Relaxed structures from a DFT study of cyclo[CH(SiCl2)CHCHCHCH] adsorbed on Si-terminated IrSi(011) (axes b < a < c)

They can include metastable forms and reference structures, such as a clean host or a free molecule. Learned potentials proposed many of the starting structures, and made any amorphous part.

A slab (C5Cl2H5Ir48Si49), relaxed in rev-vdW-DF2 with the first 48 atoms held:
109
Lattice="13.176 0 0 -5.5698 11.9409 0 0 0 25" pbc="T T F"
Si 6.923 2.416 6
Si -0.296 2.818 6
Si 2.237 5.401 6
Si 8.194 5.803 6
Si -2.449 8.386 6
Si 3.507 8.788 6
Si 6.04 11.371 6
Si -1.179 11.774 6
Ir 0.398 0.6 6.788
Ir 4.62 2.107 6.788
Ir 8.888 3.585 6.788
Ir -0.066 5.092 6.788
Ir 4.201 6.571 6.788
Ir 8.423 8.078 6.788
Ir -0.485 9.556 6.788
Ir 3.737 11.063 6.788
Ir 6.696 0.194 7.05
Ir 10.963 1.672 7.05
Ir 2.009 3.179 7.05
Ir 6.277 4.657 7.05
Ir -2.677 6.164 7.05
Ir 1.59 7.643 7.05
Ir 5.812 9.15 7.05
Ir -3.096 10.628 7.05
Si 2.703 0.961 7.837
Si 8.66 1.364 7.837
Si 11.193 3.947 7.837
Si 3.973 4.349 7.837
Si 6.506 6.932 7.837
Si -0.713 7.334 7.837
Si 1.82 9.917 7.837
Si 7.777 10.319 7.837
Si 12.434 0.724 8.916
Si 5.215 1.126 8.916
Si 7.747 3.709 8.916
Si 0.528 4.111 8.916
Si 3.061 6.694 8.916
Si 9.018 7.096 8.916
Si -1.625 9.68 8.916
Si 4.331 10.082 8.916
Ir 10.131 0.415 9.704
Ir 1.222 1.894 9.704
Ir 5.444 3.401 9.704
Ir 9.712 4.879 9.704
Ir 0.758 6.386 9.704
Ir 5.025 7.864 9.704
Ir -3.929 9.371 9.704
Ir 0.339 10.849 9.704
Ir 7.525 1.5 9.915
Ir -1.369 2.991 9.933
Ir 2.831 4.488 9.896
Ir 7.113 5.96 9.905
Ir 2.424 8.941 9.904
Ir 6.641 10.454 9.915
Ir -2.26 11.927 9.896
Ir -1.85 7.468 9.951
Si 3.528 2.26 10.719
Si 9.501 2.652 10.745
Si -1.15 5.266 10.733
Si 4.806 5.639 10.711
Si 7.316 8.23 10.743
Si 0.15 8.609 10.738
Si 2.626 11.223 10.745
Si -4.557 11.605 10.722
Si -3.264 8.451 11.841
Si 0.077 2.085 11.857
Si 6.133 2.462 11.879
Si 8.603 5.081 11.883
Si 1.363 5.464 11.899
Si 3.877 8.093 11.873
Si -0.773 11.082 11.88
Si 5.224 11.418 11.88
Ir 10.93 1.797 12.549
Ir 2.154 3.224 12.502
Ir 6.268 4.822 12.524
Ir -3.095 10.796 12.541
Ir 6.843 0.26 12.603
Ir 1.577 7.787 12.585
Ir 5.945 9.204 12.582
Ir -2.594 6.261 12.672
Ir 4.192 1.32 12.794
Ir 8.36 2.866 12.788
Ir -0.542 4.218 12.781
Ir 3.64 5.828 12.764
Ir 7.973 7.301 12.834
Ir -1.028 8.824 12.752
Ir 3.295 10.27 12.799
Ir 7.47 11.813 12.786
Si 9.089 0.615 13.432
Si 1.854 1.031 13.393
Si 4.396 3.611 13.379
Si 5.609 6.994 13.384
Si 8.191 9.595 13.394
Si 0.954 9.969 13.412
Si -0.305 6.623 13.602
Si 10.322 3.982 13.657
Si -3.041 6.694 14.939
H 1.22 4.27 14.995
C 0.152 4.496 15.013
H -0.649 2.446 15.117
C -0.839 3.52 15.118
C -0.369 5.869 15.384
C 11.005 4.126 15.479
Cl -2.708 8.644 15.694
Cl 8.255 6.181 15.771
C -1.829 5.593 15.871
H 0.244 6.392 16.131
H 10.429 3.575 16.234
H -1.901 5.736 16.961

A slab (C5Cl2H5Ir48Si49), relaxed in rev-vdW-DF2 with the first 48 atoms held:
109
Lattice="13.176 0 0 -5.5698 11.9409 0 0 0 25" pbc="T T F"
Si 6.923 2.416 6
Si -0.296 2.818 6
Si 2.237 5.401 6
Si 8.194 5.803 6
Si -2.449 8.386 6
Si 3.507 8.788 6
Si 6.04 11.371 6
Si -1.179 11.774 6
Ir 0.398 0.6 6.788
Ir 4.62 2.107 6.788
Ir 8.888 3.585 6.788
Ir -0.066 5.092 6.788
Ir 4.201 6.571 6.788
Ir 8.423 8.078 6.788
Ir -0.485 9.556 6.788
Ir 3.737 11.063 6.788
Ir 6.696 0.194 7.05
Ir 10.963 1.672 7.05
Ir 2.009 3.179 7.05
Ir 6.277 4.657 7.05
Ir -2.677 6.164 7.05
Ir 1.59 7.643 7.05
Ir 5.812 9.15 7.05
Ir -3.096 10.628 7.05
Si 2.703 0.961 7.837
Si 8.66 1.364 7.837
Si 11.193 3.947 7.837
Si 3.973 4.349 7.837
Si 6.506 6.932 7.837
Si -0.713 7.334 7.837
Si 1.82 9.917 7.837
Si 7.777 10.319 7.837
Si 12.434 0.724 8.916
Si 5.215 1.126 8.916
Si 7.747 3.709 8.916
Si 0.528 4.111 8.916
Si 3.061 6.694 8.916
Si 9.018 7.096 8.916
Si -1.625 9.68 8.916
Si 4.331 10.082 8.916
Ir 10.131 0.415 9.704
Ir 1.222 1.894 9.704
Ir 5.444 3.401 9.704
Ir 9.712 4.879 9.704
Ir 0.758 6.386 9.704
Ir 5.025 7.864 9.704
Ir -3.929 9.371 9.704
Ir 0.339 10.849 9.704
Ir 7.515 1.495 9.909
Ir -1.378 2.972 9.905
Ir 2.828 4.468 9.902
Ir -1.858 7.467 9.906
Ir 2.429 8.944 9.9
Ir 6.631 10.467 9.941
Ir -2.252 11.933 9.896
Ir 7.135 5.992 10.018
Si 3.51 2.265 10.75
Si 9.502 2.635 10.715
Si -1.175 5.246 10.734
Si 4.818 5.626 10.685
Si 7.286 8.3 10.745
Si 0.123 8.621 10.707
Si 2.622 11.218 10.735
Si -4.53 11.606 10.691
Si 0.099 2.109 11.879
Si 6.107 2.456 11.892
Si 8.598 5.025 11.854
Si 1.408 5.408 11.859
Si 3.916 8.068 11.871
Si -3.315 8.404 11.914
Si -0.781 11.059 11.87
Si 5.213 11.393 11.867
Ir 10.966 1.79 12.545
Ir 1.589 7.762 12.507
Ir -3.089 10.764 12.504
Ir 6.833 0.238 12.586
Ir 2.138 3.208 12.597
Ir -2.537 6.194 12.562
Ir 6.321 4.732 12.736
Ir 3.643 5.765 12.679
Ir 7.925 7.14 12.727
Ir 5.948 9.21 12.662
Ir 7.457 11.774 12.694
Ir 4.175 1.299 12.796
Ir 8.384 2.803 12.786
Ir -0.502 4.285 12.803
Ir -1.031 8.799 12.76
Ir 3.284 10.241 12.794
Si 9.093 0.575 13.414
Si 1.822 0.977 13.405
Si 10.361 3.975 13.394
Si -0.288 6.579 13.389
Si 5.528 6.973 13.449
Si 0.944 9.949 13.392
Si 4.356 3.572 13.495
Si 8.226 9.61 13.491
C 8.086 7.403 14.918
C 6.203 8.89 14.9
Si 6.777 4.857 15
C 7.729 8.876 15.141
H 9.106 7.128 15.214
C 5.723 7.459 15.252
H 5.652 9.713 15.368
C 6.957 6.638 15.668
Cl 4.889 3.973 15.884
H 4.845 7.388 15.905
Cl 8.179 3.72 16.069
H 8.026 9.287 16.122
H 7.152 6.661 16.76

A slab (C5Cl2H5Ir48Si49), relaxed in rev-vdW-DF2 with the first 48 atoms held:
109
Lattice="13.176 0 0 -5.5698 11.9409 0 0 0 25" pbc="T T F"
Si 6.923 2.416 6
Si -0.296 2.818 6
Si 2.237 5.401 6
Si 8.194 5.803 6
Si -2.449 8.386 6
Si 3.507 8.788 6
Si 6.04 11.371 6
Si -1.179 11.774 6
Ir 0.398 0.6 6.788
Ir 4.62 2.107 6.788
Ir 8.888 3.585 6.788
Ir -0.066 5.092 6.788
Ir 4.201 6.571 6.788
Ir 8.423 8.078 6.788
Ir -0.485 9.556 6.788
Ir 3.737 11.063 6.788
Ir 6.696 0.194 7.05
Ir 10.963 1.672 7.05
Ir 2.009 3.179 7.05
Ir 6.277 4.657 7.05
Ir -2.677 6.164 7.05
Ir 1.59 7.643 7.05
Ir 5.812 9.15 7.05
Ir -3.096 10.628 7.05
Si 2.703 0.961 7.837
Si 8.66 1.364 7.837
Si 11.193 3.947 7.837
Si 3.973 4.349 7.837
Si 6.506 6.932 7.837
Si -0.713 7.334 7.837
Si 1.82 9.917 7.837
Si 7.777 10.319 7.837
Si 12.434 0.724 8.916
Si 5.215 1.126 8.916
Si 7.747 3.709 8.916
Si 0.528 4.111 8.916
Si 3.061 6.694 8.916
Si 9.018 7.096 8.916
Si -1.625 9.68 8.916
Si 4.331 10.082 8.916
Ir 10.131 0.415 9.704
Ir 1.222 1.894 9.704
Ir 5.444 3.401 9.704
Ir 9.712 4.879 9.704
Ir 0.758 6.386 9.704
Ir 5.025 7.864 9.704
Ir -3.929 9.371 9.704
Ir 0.339 10.849 9.704
Ir 7.515 1.511 9.909
Ir -1.375 2.972 9.906
Ir -1.854 7.471 9.908
Ir 2.424 8.942 9.903
Ir 6.638 10.466 9.905
Ir -2.263 11.937 9.913
Ir 2.873 4.532 9.987
Ir 7.124 5.957 9.967
Si 9.514 2.643 10.706
Si -1.195 5.255 10.732
Si 4.884 5.638 10.748
Si 7.289 8.275 10.709
Si 0.109 8.635 10.726
Si 2.622 11.228 10.72
Si -4.554 11.606 10.744
Si 3.491 2.278 10.766
Si 0.081 2.096 11.887
Si 6.049 2.516 11.912
Si 8.59 5.087 11.851
Si 1.37 5.416 11.861
Si 3.894 8.037 11.879
Si -3.258 8.455 11.885
Si -0.819 11.086 11.885
Si 5.227 11.41 11.875
Ir 1.551 7.78 12.51
Ir 6.812 0.265 12.551
Ir 10.946 1.804 12.563
Ir 2.088 3.209 12.605
Ir -2.566 6.23 12.584
Ir 5.918 9.192 12.55
Ir -3.111 10.787 12.594
Ir 8.354 2.828 12.734
Ir 6.337 4.81 12.72
Ir 7.962 7.29 12.7
Ir 4.165 1.341 12.803
Ir -0.545 4.295 12.781
Ir 3.567 5.77 12.776
Ir -1.03 8.827 12.797
Ir 3.275 10.249 12.763
Ir 7.451 11.787 12.784
Si 9.067 0.589 13.39
Si 1.81 1.02 13.438
Si 10.311 3.997 13.402
Si -0.322 6.586 13.406
Si 8.168 9.544 13.407
Si 0.946 9.989 13.373
Si 5.622 7.029 13.604
Si 4.245 3.609 13.673
H 6.969 3.103 14.948
C 6.353 4.006 14.945
C 6.881 5.308 14.927
H 7.954 5.517 14.953
Si 3.136 6.206 15.068
C 4.927 3.984 15.432
C 5.849 6.314 15.398
Cl 3.154 8.185 15.813
Cl 1.397 5.401 15.95
C 4.656 5.446 15.904
H 6.225 7.038 16.133
H 4.729 3.221 16.196
H 4.582 5.486 17.003

A slab (C5Cl2H5Ir48Si49), relaxed in rev-vdW-DF2 with the first 48 atoms held:
109
Lattice="13.176 0 0 -5.5698 11.9409 0 0 0 25" pbc="T T F"
Si 6.923 2.416 6
Si -0.296 2.818 6
Si 2.237 5.401 6
Si 8.194 5.803 6
Si -2.449 8.386 6
Si 3.507 8.788 6
Si 6.04 11.371 6
Si -1.179 11.774 6
Ir 0.398 0.6 6.788
Ir 4.62 2.107 6.788
Ir 8.888 3.585 6.788
Ir -0.066 5.092 6.788
Ir 4.201 6.571 6.788
Ir 8.423 8.078 6.788
Ir -0.485 9.556 6.788
Ir 3.737 11.063 6.788
Ir 6.696 0.194 7.05
Ir 10.963 1.672 7.05
Ir 2.009 3.179 7.05
Ir 6.277 4.657 7.05
Ir -2.677 6.164 7.05
Ir 1.59 7.643 7.05
Ir 5.812 9.15 7.05
Ir -3.096 10.628 7.05
Si 2.703 0.961 7.837
Si 8.66 1.364 7.837
Si 11.193 3.947 7.837
Si 3.973 4.349 7.837
Si 6.506 6.932 7.837
Si -0.713 7.334 7.837
Si 1.82 9.917 7.837
Si 7.777 10.319 7.837
Si 12.434 0.724 8.916
Si 5.215 1.126 8.916
Si 7.747 3.709 8.916
Si 0.528 4.111 8.916
Si 3.061 6.694 8.916
Si 9.018 7.096 8.916
Si -1.625 9.68 8.916
Si 4.331 10.082 8.916
Ir 10.131 0.415 9.704
Ir 1.222 1.894 9.704
Ir 5.444 3.401 9.704
Ir 9.712 4.879 9.704
Ir 0.758 6.386 9.704
Ir 5.025 7.864 9.704
Ir -3.929 9.371 9.704
Ir 0.339 10.849 9.704
Ir 7.518 1.499 9.902
Ir -1.381 2.964 9.892
Ir 2.835 4.498 9.892
Ir 7.104 5.95 9.904
Ir -1.852 7.477 9.905
Ir 2.425 8.937 9.909
Ir -2.249 11.923 9.946
Ir 6.656 10.483 10.029
Si 3.507 2.292 10.674
Si 9.486 2.651 10.732
Si -1.178 5.248 10.708
Si 4.819 5.631 10.728
Si 7.311 8.233 10.705
Si 0.126 8.61 10.739
Si 2.608 11.228 10.699
Si -4.49 11.598 10.752
Si 0.086 2.045 11.9
Si 6.133 2.457 11.879
Si 8.554 5.053 11.878
Si 1.406 5.459 11.867
Si 3.889 8.061 11.879
Si -3.297 8.454 11.892
Si -0.809 11.021 11.873
Si 5.16 11.392 11.858
Ir 10.934 1.812 12.508
Ir 2.133 3.243 12.476
Ir -2.577 6.209 12.52
Ir 6.812 0.227 12.552
Ir 6.255 4.772 12.578
Ir 1.561 7.772 12.586
Ir 4.167 1.28 12.671
Ir 7.925 7.25 12.722
Ir 3.225 10.235 12.73
Ir -3.112 10.773 12.682
Ir 7.369 11.717 12.735
Ir 8.347 2.814 12.819
Ir -0.527 4.27 12.757
Ir 3.649 5.802 12.767
Ir -1.05 8.795 12.793
Ir 5.851 9.235 12.838
Si 9.065 0.576 13.45
Si 4.361 3.545 13.387
Si 10.328 3.991 13.395
Si -0.321 6.547 13.391
Si 5.613 6.939 13.404
Si 0.922 9.964 13.426
Si 1.898 1.085 13.462
Si 8.205 9.47 13.523
C -0.02 0.168 14.902
C -3.51 10.924 14.93
Si 5.679 10.027 15.017
C 1.472 0.394 15.132
H 12.52 1.023 15.159
C 8.518 9.946 15.311
H -2.538 10.733 15.397
Cl 4.31 11.794 15.606
C 7.289 10.81 15.677
H 8.78 9.158 16.027
H 1.735 0.864 16.094
Cl 4.957 8.673 16.445
H 7.232 11.021 16.765
